Relaxed surfaces of MgSiGa2P4 (I-42m)

Miller indices refer to the conventional cell with roughly a = 5.6 Å, c = 10.6 Å. A slab's termination, or an adsorbate's site, needn't be the most stable one. Unless it was free, the lattice is the bulk crystal's, which may come from another functional.

A (110) slab (6 Ga, 3 Mg, 12 P and 3 Si atoms), relaxed in r2SCAN with the first 8 atoms held:
24
Lattice="6.6222 0 0 -1.9541 6.3273 0 0 0 24.2995" pbc="T T F"
P 3.407 2.372 11.091
Ga 3.311 0 11.242
Ga -0.977 3.164 11.242
P -0.881 5.535 11.393
Si 0 0 13.208
P 0.004 2.252 13.208
Mg 2.334 3.164 13.208
P 2.517 5.659 13.208
P -0.921 5.565 6.869
P 3.302 2.45 7.324
Ga 2.961 0.109 7.729
Ga 5.438 3.466 7.729
Mg -1.887 6.278 9.142
Si 2.348 3.154 9.239
P 0.202 2.448 9.304
P 2.389 5.412 9.304
P -0.869 5.527 15.007
Ga -0.961 3.162 15.2
Ga 1.363 6.313 15.2
P 3.412 2.369 15.403
Si 1.977 3.427 16.698
Mg 6.417 0.152 16.893
P 0.056 2.615 17.275
P 2.186 5.502 17.275

A (102) slab (12 Ga, 6 Mg, 24 P and 6 Si atoms), relaxed in r2SCAN:
48
Lattice="5.56 0 0 0 15.4026 0 0 0 24.0881" pbc="T T F"
P 3.929 2.097 6.933
P 4.429 5.877 6.883
P 4.179 9.474 7.194
P 3.996 13.296 7.173
Mg 5.26 0.046 7.464
Ga 5.255 3.798 7.651
Si 5.288 7.651 7.751
Ga 5.272 11.476 7.768
Mg 2.884 5.69 8.932
Ga 2.938 1.815 9.043
P 1.561 11.538 9.149
Si 2.869 13.404 9.083
P 1.57 15.251 9.147
P 1.414 3.68 9.25
P 1.376 7.68 9.197
Ga 2.809 9.553 9.169
P 4.377 1.825 10.971
P 4.105 13.411 10.997
Si 0.088 3.682 11.081
P 4.324 5.525 11.052
P 4.132 9.373 11.147
Ga 0.107 15.22 11.053
Ga 0.05 7.515 11.198
Mg 0.052 11.412 11.182
Mg 2.832 1.657 12.906
P 1.352 3.696 12.941
Ga 2.83 5.554 12.89
P 1.544 7.544 13.036
Si 2.868 9.387 13.007
Ga 2.887 13.252 13.035
P 1.597 11.244 13.117
P 1.325 15.06 13.091
P 4.194 9.389 14.838
P 4.341 1.531 14.939
Ga 0.029 3.516 14.919
P 4.156 5.389 14.891
P 4.35 13.221 14.941
Ga 0.158 11.254 15.045
Si 0.089 15.067 15.005
Mg 0.104 7.379 15.156
Ga 2.492 1.593 16.32
Si 2.508 5.418 16.337
Ga 2.475 9.271 16.437
Mg 2.48 13.023 16.624
P 1.399 3.595 16.894
P 1.216 15.176 16.915
P 1.649 7.192 17.205
P 1.149 10.972 17.155

A (103) slab (16 Ga, 8 Mg, 32 P and 8 Si atoms), relaxed in r2SCAN:
64
Lattice="5.56 0 0 0 19.7941 0 0 0 26.2947" pbc="T T F"
P 4.116 4.67 7.398
Si 4.827 2.639 7.906
P 2.159 13.972 8.028
P 3.849 8.45 8.159
P 1.456 18.153 8.169
Ga 5.165 6.545 8.336
Mg 2.907 0.449 8.532
Ga 2.695 16.214 8.513
P 1.271 2.449 8.827
Mg 5.05 10.507 8.847
P 3.814 12.777 9.041
Ga 2.656 4.32 9.26
Ga 0.218 14.111 9.559
P 1.446 6.312 9.71
P 4.606 16.139 9.801
Si 2.722 8.172 10.058
Si 0.293 17.987 10.08
P 1.422 10.001 10.496
P 4.42 19.709 10.482
Ga 0.053 1.91 10.846
Ga 2.803 11.922 11.031
P 4.068 3.76 11.152
P 1.35 13.666 11.568
Mg 5.48 5.776 11.65
Mg 2.978 15.603 11.706
P 3.971 7.781 11.935
P 1.462 17.589 11.981
Ga 5.556 9.508 12.382
Ga 2.965 19.371 12.352
P 1.608 1.565 12.597
P 4.3 11.478 12.808
Si 2.812 3.414 12.979
Si 0.032 13.275 13.316
P 1.52 5.211 13.487
P 4.388 15.124 13.698
Ga 2.776 7.181 13.912
Ga 0.185 17.112 13.942
P 4.242 18.894 14.314
P 1.191 8.908 14.36
Mg 0.198 1.086 14.588
Mg 2.7 10.913 14.644
P 4.13 3.023 14.727
P 1.288 12.929 15.143
Ga 0.023 4.767 15.264
Ga 2.833 14.779 15.448
P 4.202 6.688 15.799
P 1.64 16.774 15.813
Si 5.502 8.517 16.237
Si 3.073 18.496 16.214
P 1.826 0.55 16.493
P 4.226 10.377 16.584
Ga 2.998 2.578 16.736
Ga 5.436 12.369 17.034
P 1.034 3.912 17.254
Mg 2.27 6.182 17.448
P 4.051 14.239 17.468
Ga 5.475 0.475 17.782
Mg 0.127 16.239 17.762
Ga 2.385 10.144 17.959
P 1.069 8.239 18.135
P 4.236 18.33 18.126
P 4.939 2.717 18.267
Si 2.047 14.05 18.388
P 1.336 12.018 18.897

A (001) slab (6 Ga, 3 Mg, 12 P and 3 Si atoms), relaxed in r2SCAN:
24
Lattice="5.56 0 0 0 5.56 0 0 0 30.3067" pbc="T T F"
Ga 0 2.78 8.294
P 4.182 1.094 8.381
P 1.378 4.466 8.381
Si 0 0 9.829
Mg 2.78 2.78 9.767
P 1.289 1.291 11.158
P 4.271 4.269 11.158
Ga 2.78 0 12.489
Ga 0 2.78 12.492
P 4.065 1.495 13.821
P 1.495 4.065 13.821
Mg 0 0 15.153
Si 2.78 2.78 15.153
P 1.495 1.495 16.486
P 4.065 4.065 16.486
Ga 2.78 0 17.818
Ga 0 2.78 17.815
P 4.271 1.291 19.149
P 1.289 4.269 19.149
Si 0 0 20.477
Mg 2.78 2.78 20.539
P 1.378 1.094 21.926
P 4.182 4.466 21.926
Ga 0 2.78 22.013
